Relaxed structures: AlAs0.9375Sb0.0625/In0.0625Al0.3125Ga0.625As on AlAs0.9375Sb0.0625(001)

Each layer is strained to the substrate's lattice, and an alloy is one quasirandom cell.

Bulk In0.0625Al0.3125Ga0.625As, strained in its (001) plane (5 Al, 16 As, 10 Ga and 1 In atoms), relaxed in r2SCAN+rVV10:
32
Lattice="8.0568 0 0 0 8.0568 0 0 0 11.3423" pbc="T T T"
Al 0.004 0 0.709
Ga 4.03 0 0.711
Ga 0.001 4.028 0.701
Ga 4.026 4.028 0.709
As 2.016 0 2.126
As 6.043 0 2.123
As 2.025 4.029 2.105
As 6.03 4.028 2.101
Al 2.032 2.029 3.517
Ga 6.022 2.03 3.52
Al 2.032 6.028 3.517
Ga 6.022 6.027 3.519
As 0.001 2.108 4.875
As 0.001 5.949 4.875
As 4.026 2.013 4.965
As 4.026 6.044 4.965
Al 4.034 0 6.388
In 8.054 0 6.382
Ga 4.031 4.028 6.383
Al 8.052 4.028 6.373
As 2.011 4.028 7.794
As 6.043 4.029 7.799
As 2.108 0 7.88
As 5.951 0 7.886
Ga 2.03 2.033 9.24
Ga 6.028 2.035 9.243
Ga 2.03 6.023 9.24
Ga 6.028 6.023 9.243
As 0 2.014 10.636
As 0 6.042 10.636
As 4.029 2.027 10.658
As 4.029 6.03 10.658

A superlattice of the two layers (32 Al, 47 As, 15 Ga, 1 In and 1 Sb atoms), relaxed in r2SCAN:
96
Lattice="8.0568 0 0 0 8.0568 0 0 0 34.1018" pbc="T T T"
Al 4.032 4.033 0.717
Al 8.054 4.031 0.726
Al 4.032 8.053 0.718
Al 8.054 8.055 0.733
As 2.02 4.034 2.133
As 6.038 4.034 2.137
As 2.021 8.052 2.136
As 6.037 8.052 2.14
Al 2.026 2.015 3.538
Al 6.032 2.015 3.54
Al 2.017 6.042 3.558
Al 6.041 6.042 3.56
As 0.001 2.015 4.923
As 4.028 2.015 4.972
As 0.001 6.043 4.972
As 4.028 6.043 4.981
Al 0.001 0.026 6.355
Al 4.029 0.003 6.393
Al 0.001 4.003 6.355
Al 4.029 4.026 6.393
As 1.995 0.024 7.788
As 6.062 0.024 7.788
As 1.996 4.004 7.787
As 6.062 4.005 7.787
Al 2.009 2.015 9.247
Al 6.048 2.015 9.247
Al 1.917 6.042 9.156
Al 6.141 6.042 9.156
As 0 2.015 10.67
As 4.029 2.015 10.67
As 0 6.041 10.673
Sb 4.029 6.042 10.674
Al 0 0.006 12.091
Al 0 4.022 12.097
Al 4.028 0.099 12.189
Al 4.028 3.929 12.192
As 1.986 0.019 13.553
As 6.071 0.019 13.552
As 1.989 4.008 13.56
As 6.068 4.008 13.559
Al 6.05 6.045 14.949
Al 1.982 2.011 14.989
Al 6.074 2.011 14.987
Al 2.007 6.045 14.95
As 4.029 6.053 16.347
As 4.029 2.003 16.354
As 8.055 2.007 16.426
As 8.056 6.047 16.377
Ga 4.028 4.029 17.746
Ga 0.001 4.038 17.808
Al 0.004 8.044 17.82
Ga 4.029 8.056 17.791
As 2.043 4.032 19.186
As 6.014 4.032 19.183
As 2.023 8.052 19.224
As 6.035 8.052 19.22
Al 2.037 2.031 20.606
Ga 6.015 2.031 20.611
Al 2.039 6.025 20.614
Ga 6.011 6.025 20.619
As 0.001 2.111 21.966
As 0.001 5.945 21.969
As 4.023 2.012 22.067
As 4.023 6.044 22.075
In -0.001 0 23.482
Al 4.033 0.002 23.498
Ga 4.03 4.027 23.491
Al 8.051 4.027 23.474
As 2.009 4.028 24.903
As 6.044 4.028 24.907
As 2.109 0.001 24.995
As 5.951 0.001 24.997
Ga 2.031 2.036 26.359
Ga 6.026 2.037 26.36
Ga 2.031 6.021 26.358
Ga 6.026 6.021 26.359
As 4.029 2.037 27.789
As 8.056 2.017 27.753
As 4.029 6.02 27.789
As 8.056 6.04 27.751
Al 0.003 0 29.162
Ga 4.029 0.001 29.175
Ga 0.001 4.029 29.167
Ga 4.027 4.028 29.213
As 2.008 0.001 30.583
As 6.048 0.001 30.581
As 2.002 4.028 30.603
As 6.053 4.028 30.598
Al 2.01 2.01 32
Ga 6.045 2.011 32.004
Al 2.011 6.048 31.997
Ga 6.046 6.046 32.002
As 0.003 2.01 33.424
As 4.025 2.014 33.414
As 0.004 6.047 33.421
As 4.025 6.043 33.407
